Relaxed structures: Pm-3m CoGa(110) on Fm-3m MgO(100)

3 cells of CoGa(110) on 4 of MgO(100), with [001] along [011]; the film is strained by +4.3% and −1.6% in the plane and −1.6% along its normal. The learned potential PET-MAD placed the film on the substrate, for up to three pairs of terminations. DFT then relaxed up to 6 Å on each side of the interface, with the rest of the substrate held and the rest of the film rigid, and the same atoms of each slab alone.

The interface (18 Co, 18 Ga, 36 Mg and 36 O atoms), relaxed in r2SCAN+rVV10:
108
Lattice="2.9591 0 0 0 11.8363 0 0 0 43.2" pbc="T T F"
Mg 2.956 0 6.785
O 1.477 1.479 6.769
Mg 2.956 2.959 6.785
O 1.477 4.438 6.769
Mg 2.956 5.918 6.785
O 1.477 7.397 6.769
Mg 2.956 8.877 6.785
O 1.477 10.357 6.769
O 2.956 0 8.892
Mg 1.477 1.479 8.873
O 2.956 2.959 8.892
Mg 1.477 4.439 8.873
O 2.956 5.918 8.892
Mg 1.477 7.397 8.873
O 2.956 8.877 8.892
Mg 1.477 10.357 8.873
Mg 2.957 0 10.968
O 1.478 1.479 10.985
Mg 2.957 2.959 10.968
O 1.478 4.438 10.985
Mg 2.957 5.918 10.968
O 1.478 7.397 10.985
Mg 2.957 8.877 10.968
O 1.478 10.356 10.985
O 0 0 13.068
Mg 1.48 1.48 13.068
O 0 2.959 13.068
Mg 1.48 4.439 13.068
O 0 5.918 13.068
Mg 1.48 7.398 13.068
O 0 8.877 13.068
Mg 1.48 10.357 13.068
Mg 0 0 15.16
O 1.48 1.48 15.16
Mg 0 2.959 15.16
O 1.48 4.439 15.16
Mg 0 5.918 15.16
O 1.48 7.398 15.16
Mg 0 8.877 15.16
O 1.48 10.357 15.16
O 0 0 17.253
Mg 1.48 1.48 17.253
O 0 2.959 17.253
Mg 1.48 4.439 17.253
O 0 5.918 17.253
Mg 1.48 7.398 17.253
O 0 8.877 17.253
Mg 1.48 10.357 17.253
O 1.48 7.39 19.342
Mg 0.001 8.877 19.341
O 1.48 10.364 19.341
Mg 0.001 0.007 19.353
O 1.481 1.489 19.364
Mg 0.001 2.959 19.362
O 1.481 4.43 19.364
Mg 0.001 5.911 19.353
Mg 1.481 7.401 21.429
O 0.001 8.877 21.412
Mg 1.481 10.354 21.429
O 0.002 0.011 21.452
Mg 1.482 1.481 21.479
O 0.003 2.96 21.513
Mg 1.482 4.438 21.479
O 0.002 5.906 21.454
O 1.48 7.418 23.504
Mg 0.001 8.878 23.514
O 1.48 10.337 23.503
O 1.484 1.447 23.633
O 1.485 4.471 23.64
Mg 0.003 5.974 23.557
Mg 0.002 11.782 23.555
Mg 0.003 2.956 23.66
Ga 1.511 1.043 26.136
Ga 1.511 4.856 26.122
Ga 1.516 8.867 26.426
Co 0.037 6.855 26.534
Co 0.037 10.879 26.534
Co 0.034 2.951 26.642
Co 0.039 0.964 28.435
Co 0.039 4.936 28.434
Ga 1.518 6.883 28.415
Ga 1.519 10.852 28.416
Ga 1.517 2.95 28.467
Co 0.04 8.867 28.482
Ga 1.519 0.973 30.384
Co 0.039 2.95 30.426
Ga 1.519 4.927 30.383
Co 0.04 6.896 30.414
Ga 1.52 8.868 30.407
Co 0.04 10.84 30.414
Co 0.041 0.977 32.369
Ga 1.519 2.95 32.389
Co 0.041 4.922 32.369
Ga 1.519 6.896 32.389
Co 0.041 8.868 32.369
Ga 1.519 10.841 32.389
Co 0.039 2.947 34.315
Co 0.039 6.893 34.315
Co 0.039 10.838 34.315
Ga 1.519 0.976 34.351
Ga 1.519 4.921 34.351
Ga 1.519 8.867 34.351
Co 0.039 0.977 36.213
Co 0.039 4.922 36.213
Co 0.039 8.868 36.213
Ga 1.518 2.95 36.483
Ga 1.518 6.896 36.483
Ga 1.518 10.841 36.483

The strained slab of Pm-3m CoGa(110) alone (18 Co and 18 Ga atoms), relaxed in r2SCAN+rVV10:
36
Lattice="2.9591 0 0 0 11.8363 0 0 0 24" pbc="T T F"
Ga 1.534 0.978 6.88
Ga 1.534 4.923 6.88
Ga 1.534 8.869 6.88
Co 0.055 2.951 7.159
Co 0.055 6.896 7.159
Co 0.055 10.842 7.159
Ga 1.534 2.951 9.024
Ga 1.534 6.896 9.024
Ga 1.534 10.842 9.024
Co 0.055 0.978 9.067
Co 0.055 4.923 9.067
Co 0.055 8.869 9.067
Ga 1.534 0.978 10.998
Co 0.055 2.951 11.02
Ga 1.534 4.924 10.998
Co 0.055 6.896 11.02
Ga 1.534 8.869 10.998
Co 0.055 10.842 11.02
Co 0.055 0.978 12.971
Ga 1.534 2.952 12.991
Co 0.055 4.924 12.971
Ga 1.534 6.897 12.991
Co 0.055 8.869 12.971
Ga 1.534 10.843 12.991
Co 0.054 2.949 14.917
Co 0.054 6.894 14.917
Co 0.054 10.84 14.917
Ga 1.534 0.978 14.953
Ga 1.534 4.923 14.953
Ga 1.534 8.868 14.953
Co 0.053 0.978 16.816
Co 0.053 4.924 16.816
Co 0.053 8.869 16.816
Ga 1.532 2.952 17.085
Ga 1.532 6.897 17.085
Ga 1.532 10.843 17.085
